Relaxed structures from a DFT study of Ta(N(CH3)2)4(NH) adsorbed on N-terminated ε-TaN(10-11)

They can include metastable forms and reference structures, such as a clean host or a free molecule. Learned potentials proposed many of the starting structures, and made any amorphous part.

A slab (C8H25N89Ta85), relaxed in rev-vdW-DF2 with the first 98 atoms held:
207
Lattice="14.9646 0 0 -5.2147 13.088 0 0 0 27.5" pbc="T T F"
N 11.251 1.442 6
N 1.955 3.312 6
N 7.623 5.182 6
N -1.673 7.051 6
N 3.996 8.921 6
N 9.664 10.791 6
N 0.368 12.661 6
Ta 7.607 0.112 6.553
Ta 13.276 1.981 6.553
Ta 3.98 3.851 6.553
Ta 9.648 5.721 6.553
Ta 0.352 7.59 6.553
Ta 6.02 9.46 6.553
Ta -3.276 11.33 6.553
N 3.023 0.073 6.961
Ta 1.599 1.541 6.961
N 8.692 1.943 6.961
Ta 7.267 3.411 6.961
N -0.604 3.812 6.961
Ta -2.029 5.281 6.961
N 5.064 5.682 6.961
Ta 3.64 7.15 6.961
N 10.732 7.552 6.961
Ta 9.308 9.02 6.961
N 1.436 9.422 6.961
Ta 0.012 10.89 6.961
N 7.105 11.291 6.961
Ta 5.68 12.76 6.961
Ta 4.886 1.101 7.369
Ta 10.555 2.971 7.369
Ta 1.259 4.841 7.369
Ta 6.927 6.711 7.369
Ta -2.369 8.58 7.369
Ta 3.3 10.45 7.369
Ta 8.968 12.32 7.369
N -0.182 1.239 7.922
N 5.487 3.109 7.922
N 11.155 4.979 7.922
N 1.859 6.848 7.922
N 7.527 8.718 7.922
N -1.769 10.588 7.922
N 3.9 12.457 7.922
N 6.716 0.673 8.447
N 12.385 2.542 8.447
N 3.089 4.412 8.447
N 8.757 6.282 8.447
N -0.539 8.151 8.447
N 5.129 10.021 8.447
N -4.167 11.891 8.447
Ta 8.741 1.212 9
Ta -0.555 3.081 9
Ta 5.113 4.951 9
Ta 10.782 6.821 9
Ta 1.486 8.69 9
Ta 7.154 10.56 9
Ta -2.142 12.43 9
Ta 12.029 0.772 9.408
N 4.157 1.173 9.408
Ta 2.733 2.641 9.408
N 9.826 3.043 9.408
Ta 8.401 4.511 9.408
N 0.529 4.912 9.408
Ta -0.895 6.381 9.408
N 6.198 6.782 9.408
Ta 4.773 8.251 9.408
N -3.098 8.652 9.408
Ta 10.442 10.12 9.408
N 2.57 10.521 9.408
Ta 1.146 11.99 9.408
N 8.239 12.391 9.408
Ta 0.352 0.332 9.816
Ta 6.02 2.201 9.816
Ta 11.689 4.071 9.816
Ta 2.393 5.941 9.816
Ta 8.061 7.811 9.816
Ta -1.235 9.68 9.816
Ta 4.433 11.55 9.816
N 10.248 0.469 10.369
N 0.952 2.339 10.369
N 6.62 4.209 10.369
N 12.289 6.078 10.369
N 2.993 7.948 10.369
N 8.661 9.818 10.369
N -0.635 11.688 10.369
N 7.85 1.772 10.894
N -1.446 3.642 10.894
N 4.223 5.512 10.894
N 9.891 7.382 10.894
N 0.595 9.251 10.894
N 6.263 11.121 10.894
N -3.033 12.991 10.894
Ta 4.206 0.442 11.447
Ta 9.875 2.312 11.447
Ta 0.579 4.181 11.447
Ta 6.247 6.051 11.447
Ta -3.049 7.921 11.447
Ta 2.619 9.79 11.447
Ta 8.288 11.66 11.447
Ta 3.89 3.735 11.841
Ta 9.553 5.601 11.848
N 1.666 6.004 11.843
Ta 2.289 13.085 11.846
N 14.573 0.401 11.873
Ta 13.167 1.873 11.872
N 5.298 2.261 11.857
N 10.969 4.132 11.859
Ta 0.25 7.474 11.853
N 7.341 7.869 11.855
Ta 5.929 9.343 11.852
N -1.96 9.744 11.86
Ta -3.376 11.218 11.855
N 3.708 11.618 11.858
Ta 1.484 1.429 12.265
Ta 7.153 3.3 12.261
Ta 12.82 5.171 12.272
Ta 3.529 7.043 12.26
Ta 9.2 8.909 12.265
Ta -0.105 10.778 12.265
Ta 5.568 12.658 12.272
N 11.378 1.567 12.813
N 2.11 3.449 12.779
N 7.767 5.314 12.79
N -1.535 7.185 12.798
N 4.133 9.054 12.791
N 9.802 10.937 12.808
N 0.504 12.791 12.794
N 3.305 0.97 13.337
N 8.962 2.836 13.319
N 5.347 6.573 13.331
N 11.015 8.433 13.323
N 1.712 10.308 13.331
N -0.316 4.689 13.357
N 7.379 12.178 13.435
Ta 5.366 1.602 13.931
Ta 11.033 3.452 13.925
Ta 1.768 5.35 13.901
Ta 7.426 7.206 13.936
Ta -1.872 9.079 13.934
Ta 3.766 10.95 13.925
Ta 9.468 12.819 13.969
Ta 8.522 1.051 14.241
Ta 6.959 10.323 14.245
N 0.792 1.55 14.293
Ta -0.663 2.941 14.334
N 6.437 3.416 14.324
Ta 4.948 4.776 14.261
N 12.1 5.29 14.321
Ta 10.605 6.641 14.274
N 2.81 7.171 14.316
Ta 1.309 8.513 14.268
N 8.491 9.01 14.322
N -0.827 10.898 14.321
Ta -2.316 12.257 14.274
N 4.78 12.757 14.279
Ta 2.646 2.623 14.599
Ta 8.325 4.476 14.591
Ta -0.953 6.353 14.602
Ta 4.7 8.212 14.585
Ta 10.399 10.064 14.595
Ta 1.061 11.956 14.595
Ta 11.805 0.655 14.717
N 3.192 4.472 15.134
N 5.205 10.041 15.146
N 6.785 0.695 15.162
N 8.854 6.296 15.162
N -0.435 8.179 15.163
N -4.043 11.883 15.182
N 12.403 2.632 15.286
N 13.617 0.26 15.809
H 8.461 12.432 16.272
H 0.245 5.261 16.469
N -0.271 3.189 16.604
H 1.853 3.442 16.656
H -1.547 4.884 16.651
H 9.073 0.515 16.847
H 1.232 1.717 16.838
N 11.203 0.541 16.879
H 9.811 2.15 16.912
H 11.432 4.47 16.913
C -0.524 4.591 16.957
Ta 13.004 1.853 17.111
C 1.056 2.779 17.076
H 5.162 11.683 17.151
H 6.928 11.72 17.184
C 9.907 1.116 17.266
C 6.029 12.279 17.478
C 11.266 4.253 17.977
H -0.463 4.772 18.047
H 9.01 12.022 17.957
H 10.171 4.168 18.124
H 1.161 2.898 18.168
H 9.781 1.095 18.364
N 11.948 3.029 18.393
H -4.442 12.748 18.538
N 14.044 0.949 18.63
H 11.607 5.119 18.578
H 6.02 12.353 18.582
C 9.427 12.71 18.7
H -0.77 2.757 19.743
H 9.255 12.262 19.698
C -0.457 1.707 19.795
H 10.438 2.69 19.84
C 11.541 2.696 19.753
H 0.647 1.676 19.868
H 11.914 1.708 20.048
H 11.914 3.447 20.476
H 14.115 1.272 20.734

A slab (C8H25N89Ta85), relaxed in rev-vdW-DF2 with the first 98 atoms held:
207
Lattice="14.9646 0 0 -5.2147 13.088 0 0 0 27.5" pbc="T T F"
N 11.251 1.442 6
N 1.955 3.312 6
N 7.623 5.182 6
N -1.673 7.051 6
N 3.996 8.921 6
N 9.664 10.791 6
N 0.368 12.661 6
Ta 7.607 0.112 6.553
Ta 13.276 1.981 6.553
Ta 3.98 3.851 6.553
Ta 9.648 5.721 6.553
Ta 0.352 7.59 6.553
Ta 6.02 9.46 6.553
Ta -3.276 11.33 6.553
N 3.023 0.073 6.961
Ta 1.599 1.541 6.961
N 8.692 1.943 6.961
Ta 7.267 3.411 6.961
N -0.604 3.812 6.961
Ta -2.029 5.281 6.961
N 5.064 5.682 6.961
Ta 3.64 7.15 6.961
N 10.732 7.552 6.961
Ta 9.308 9.02 6.961
N 1.436 9.422 6.961
Ta 0.012 10.89 6.961
N 7.105 11.291 6.961
Ta 5.68 12.76 6.961
Ta 4.886 1.101 7.369
Ta 10.555 2.971 7.369
Ta 1.259 4.841 7.369
Ta 6.927 6.711 7.369
Ta -2.369 8.58 7.369
Ta 3.3 10.45 7.369
Ta 8.968 12.32 7.369
N -0.182 1.239 7.922
N 5.487 3.109 7.922
N 11.155 4.979 7.922
N 1.859 6.848 7.922
N 7.527 8.718 7.922
N -1.769 10.588 7.922
N 3.9 12.457 7.922
N 6.716 0.673 8.447
N 12.385 2.542 8.447
N 3.089 4.412 8.447
N 8.757 6.282 8.447
N -0.539 8.151 8.447
N 5.129 10.021 8.447
N -4.167 11.891 8.447
Ta 8.741 1.212 9
Ta -0.555 3.081 9
Ta 5.113 4.951 9
Ta 10.782 6.821 9
Ta 1.486 8.69 9
Ta 7.154 10.56 9
Ta -2.142 12.43 9
Ta 12.029 0.772 9.408
N 4.157 1.173 9.408
Ta 2.733 2.641 9.408
N 9.826 3.043 9.408
Ta 8.401 4.511 9.408
N 0.529 4.912 9.408
Ta -0.895 6.381 9.408
N 6.198 6.782 9.408
Ta 4.773 8.251 9.408
N -3.098 8.652 9.408
Ta 10.442 10.12 9.408
N 2.57 10.521 9.408
Ta 1.146 11.99 9.408
N 8.239 12.391 9.408
Ta 0.352 0.332 9.816
Ta 6.02 2.201 9.816
Ta 11.689 4.071 9.816
Ta 2.393 5.941 9.816
Ta 8.061 7.811 9.816
Ta -1.235 9.68 9.816
Ta 4.433 11.55 9.816
N 10.248 0.469 10.369
N 0.952 2.339 10.369
N 6.62 4.209 10.369
N 12.289 6.078 10.369
N 2.993 7.948 10.369
N 8.661 9.818 10.369
N -0.635 11.688 10.369
N 7.85 1.772 10.894
N -1.446 3.642 10.894
N 4.223 5.512 10.894
N 9.891 7.382 10.894
N 0.595 9.251 10.894
N 6.263 11.121 10.894
N -3.033 12.991 10.894
Ta 4.206 0.442 11.447
Ta 9.875 2.312 11.447
Ta 0.579 4.181 11.447
Ta 6.247 6.051 11.447
Ta -3.049 7.921 11.447
Ta 2.619 9.79 11.447
Ta 8.288 11.66 11.447
Ta 13.188 1.865 11.841
Ta 3.884 3.732 11.848
N 10.961 4.134 11.843
Ta -3.379 11.214 11.846
Ta 7.499 0.004 11.872
N 14.594 0.391 11.857
N 5.3 2.262 11.86
Ta 9.545 5.604 11.853
N 1.672 6 11.855
Ta 0.259 7.473 11.852
N 7.336 7.874 11.86
Ta 5.921 9.348 11.855
N -1.961 9.748 11.857
N 3.691 11.621 11.87
Ta 1.484 1.431 12.26
Ta 7.152 3.3 12.273
Ta 12.825 5.173 12.261
Ta 3.532 7.04 12.265
Ta 9.191 8.908 12.265
Ta -0.101 10.788 12.273
Ta 5.568 12.648 12.262
N 11.408 1.58 12.777
N 2.097 3.446 12.789
N 7.76 5.316 12.798
N -1.535 7.184 12.791
N 4.134 9.066 12.807
N 9.801 10.921 12.793
N 0.497 12.784 12.818
N 3.293 0.967 13.316
N -0.322 4.703 13.331
N 5.346 6.564 13.324
N 11.008 8.438 13.332
N 7.387 12.187 13.334
N 8.982 2.814 13.365
N 1.709 10.31 13.431
Ta 5.356 1.59 13.924
Ta 11.066 3.479 13.9
Ta 1.757 5.338 13.936
Ta 7.424 7.21 13.934
Ta -1.901 9.079 13.924
Ta 9.448 12.82 13.931
Ta 3.797 10.954 13.964
Ta 1.293 8.457 14.247
Ta -2.358 12.269 14.239
Ta 8.63 1.063 14.339
N 0.767 1.547 14.324
Ta -0.721 2.908 14.262
N 6.427 3.422 14.32
Ta 4.935 4.773 14.275
N 12.106 5.301 14.316
Ta 10.605 6.643 14.267
N 2.821 7.142 14.322
N 8.469 9.028 14.322
Ta 6.981 10.388 14.274
N -0.887 10.886 14.284
N 4.879 12.771 14.287
Ta 11.946 0.753 14.595
Ta 2.654 2.609 14.589
Ta 8.345 4.482 14.603
Ta -0.968 6.343 14.586
Ta 4.731 8.197 14.595
Ta 10.358 10.086 14.595
Ta 0.918 11.88 14.714
N 12.486 2.599 15.138
N -0.462 8.173 15.148
N 3.183 4.428 15.164
N 8.861 6.309 15.164
N 5.252 10.017 15.182
N -4.095 11.914 15.161
N 6.717 0.749 15.277
N 2.775 11.537 15.791
H 2.858 10.667 16.334
H 9.53 3.392 16.38
N 9.024 1.323 16.604
H 7.738 3.01 16.664
H 11.129 1.64 16.792
H 5.365 12.984 16.765
H 4.068 0.331 16.859
C 8.779 2.736 16.924
N 0.283 11.843 16.9
H 5.103 2.154 16.98
H -1.848 11.777 16.952
Ta 7.295 0.018 17.126
C 10.341 0.92 17.107
H -0.499 9.869 17.073
H 1.265 9.971 17.269
C -1.012 12.421 17.292
C 0.318 10.485 17.485
H 4.579 11.126 17.501
C 5.449 2.331 18.009
H 8.908 2.957 17.998
H 5.787 3.386 18.067
H 10.369 0.899 18.213
N 6.534 1.424 18.378
H -1.086 12.493 18.395
C 4.085 11.061 18.478
H 3.76 10.009 18.626
H 0.2 10.537 18.582
N 2.956 11.975 18.585
H 4.586 2.227 18.695
H 4.836 11.273 19.263
C 7.066 1.815 19.68
H 7.306 2.895 19.687
H 7.981 1.26 19.922
C 2.331 11.805 19.897
H 1.397 12.374 19.979
H 2.094 10.738 20.067
H 6.327 1.647 20.487
H 3.009 12.121 20.714

A slab (C8H25N89Ta85), relaxed in rev-vdW-DF2 with the first 98 atoms held:
207
Lattice="14.9646 0 0 -5.2147 13.088 0 0 0 27.5" pbc="T T F"
N 11.251 1.442 6
N 1.955 3.312 6
N 7.623 5.182 6
N -1.673 7.051 6
N 3.996 8.921 6
N 9.664 10.791 6
N 0.368 12.661 6
Ta 7.607 0.112 6.553
Ta 13.276 1.981 6.553
Ta 3.98 3.851 6.553
Ta 9.648 5.721 6.553
Ta 0.352 7.59 6.553
Ta 6.02 9.46 6.553
Ta -3.276 11.33 6.553
N 3.023 0.073 6.961
Ta 1.599 1.541 6.961
N 8.692 1.943 6.961
Ta 7.267 3.411 6.961
N -0.604 3.812 6.961
Ta -2.029 5.281 6.961
N 5.064 5.682 6.961
Ta 3.64 7.15 6.961
N 10.732 7.552 6.961
Ta 9.308 9.02 6.961
N 1.436 9.422 6.961
Ta 0.012 10.89 6.961
N 7.105 11.291 6.961
Ta 5.68 12.76 6.961
Ta 4.886 1.101 7.369
Ta 10.555 2.971 7.369
Ta 1.259 4.841 7.369
Ta 6.927 6.711 7.369
Ta -2.369 8.58 7.369
Ta 3.3 10.45 7.369
Ta 8.968 12.32 7.369
N -0.182 1.239 7.922
N 5.487 3.109 7.922
N 11.155 4.979 7.922
N 1.859 6.848 7.922
N 7.527 8.718 7.922
N -1.769 10.588 7.922
N 3.9 12.457 7.922
N 6.716 0.673 8.447
N 12.385 2.542 8.447
N 3.089 4.412 8.447
N 8.757 6.282 8.447
N -0.539 8.151 8.447
N 5.129 10.021 8.447
N -4.167 11.891 8.447
Ta 8.741 1.212 9
Ta -0.555 3.081 9
Ta 5.113 4.951 9
Ta 10.782 6.821 9
Ta 1.486 8.69 9
Ta 7.154 10.56 9
Ta -2.142 12.43 9
Ta 12.029 0.772 9.408
N 4.157 1.173 9.408
Ta 2.733 2.641 9.408
N 9.826 3.043 9.408
Ta 8.401 4.511 9.408
N 0.529 4.912 9.408
Ta -0.895 6.381 9.408
N 6.198 6.782 9.408
Ta 4.773 8.251 9.408
N -3.098 8.652 9.408
Ta 10.442 10.12 9.408
N 2.57 10.521 9.408
Ta 1.146 11.99 9.408
N 8.239 12.391 9.408
Ta 0.352 0.332 9.816
Ta 6.02 2.201 9.816
Ta 11.689 4.071 9.816
Ta 2.393 5.941 9.816
Ta 8.061 7.811 9.816
Ta -1.235 9.68 9.816
Ta 4.433 11.55 9.816
N 10.248 0.469 10.369
N 0.952 2.339 10.369
N 6.62 4.209 10.369
N 12.289 6.078 10.369
N 2.993 7.948 10.369
N 8.661 9.818 10.369
N -0.635 11.688 10.369
N 7.85 1.772 10.894
N -1.446 3.642 10.894
N 4.223 5.512 10.894
N 9.891 7.382 10.894
N 0.595 9.251 10.894
N 6.263 11.121 10.894
N -3.033 12.991 10.894
Ta 4.206 0.442 11.447
Ta 9.875 2.312 11.447
Ta 0.579 4.181 11.447
Ta 6.247 6.051 11.447
Ta -3.049 7.921 11.447
Ta 2.619 9.79 11.447
Ta 8.288 11.66 11.447
Ta 13.189 1.866 11.847
N 10.958 4.135 11.849
N 1.666 6.011 11.845
Ta -3.378 11.212 11.845
N 3.705 11.619 11.848
Ta 7.496 0.002 11.861
N 14.599 0.394 11.86
N 5.287 2.277 11.856
Ta 3.877 3.742 11.862
Ta 9.536 5.602 11.852
Ta 0.256 7.484 11.857
N 7.337 7.867 11.855
Ta 5.927 9.341 11.851
N -1.953 9.749 11.86
Ta 1.486 1.438 12.273
Ta 7.155 3.304 12.285
Ta 12.822 5.17 12.261
Ta 3.526 7.039 12.271
Ta 9.196 8.908 12.262
Ta -0.086 10.789 12.277
Ta 5.578 12.651 12.264
N 11.408 1.572 12.784
N 2.091 3.439 12.796
N 7.753 5.309 12.788
N -1.534 7.185 12.792
N 4.138 9.053 12.787
N 9.799 10.921 12.797
N 0.489 12.793 12.804
N 8.998 2.821 13.347
N -0.329 4.706 13.328
N 11.011 8.436 13.326
N 7.392 12.171 13.335
N 3.297 0.949 13.371
N 5.341 6.545 13.368
N 1.74 10.327 13.378
Ta 5.356 1.53 13.903
Ta 11.072 3.463 13.911
Ta 1.737 5.348 13.909
Ta 7.447 7.18 13.919
Ta -1.885 9.087 13.932
Ta 3.818 10.966 13.914
Ta 9.46 12.825 13.933
Ta -2.353 12.215 14.232
Ta 8.558 1.021 14.252
N 0.767 1.562 14.329
Ta -0.73 2.911 14.269
N 6.437 3.387 14.311
N 12.104 5.288 14.323
Ta 10.599 6.635 14.263
N 2.804 7.178 14.324
Ta 1.296 8.513 14.287
N 8.479 9.019 14.316
Ta 6.981 10.371 14.268
N -0.857 10.895 14.27
N 4.864 12.781 14.326
Ta 4.925 4.824 14.393
Ta 11.971 0.737 14.587
Ta -0.978 6.351 14.589
Ta 4.698 8.229 14.588
Ta 10.364 10.074 14.59
Ta 2.633 2.603 14.656
Ta 8.386 4.372 14.706
Ta 1.099 11.898 14.741
N 3.092 4.482 15.115
N 8.867 6.295 15.141
N 12.483 2.565 15.161
N -0.469 8.167 15.16
N 5.223 10.055 15.159
N -4.088 11.903 15.158
N 6.809 0.778 15.305
N 4.377 2.024 15.756
H 4.182 1.146 16.265
Ta 6.443 2.662 16.328
N 0.992 10.892 16.515
H 6.673 6.174 16.583
H -1.064 10.407 16.671
H 9.122 1.664 16.78
N 5.306 4.54 16.758
N 8.411 3.697 16.86
H 3.062 11.275 16.851
H 5.008 6.626 17.034
H 10.373 2.882 17.134
C 5.809 5.855 17.173
C 9.317 2.607 17.313
C -0.15 10.391 17.274
C 2.201 10.801 17.343
H 5.504 0.002 17.519
H 3.679 3.341 17.466
H 3.399 5.096 17.549
H 8.238 5.741 17.513
H 2.465 9.741 17.531
H 0.023 9.352 17.605
C 4.157 4.303 17.664
H 9.826 5.013 17.726
C 8.741 4.815 17.782
N 6.264 1.855 18.179
H -0.307 11.009 18.178
H 6.065 5.88 18.251
H 2.037 11.29 18.321
C 5.588 0.598 18.437
H 9.168 2.413 18.391
H 4.518 4.312 18.708
H 8.508 4.557 18.83
H 4.573 0.765 18.856
H 0.93 13.081 19.18
H 6.913 3.548 19.269
C 6.546 2.529 19.436
H 7.301 1.977 20.03
H 5.633 2.597 20.059
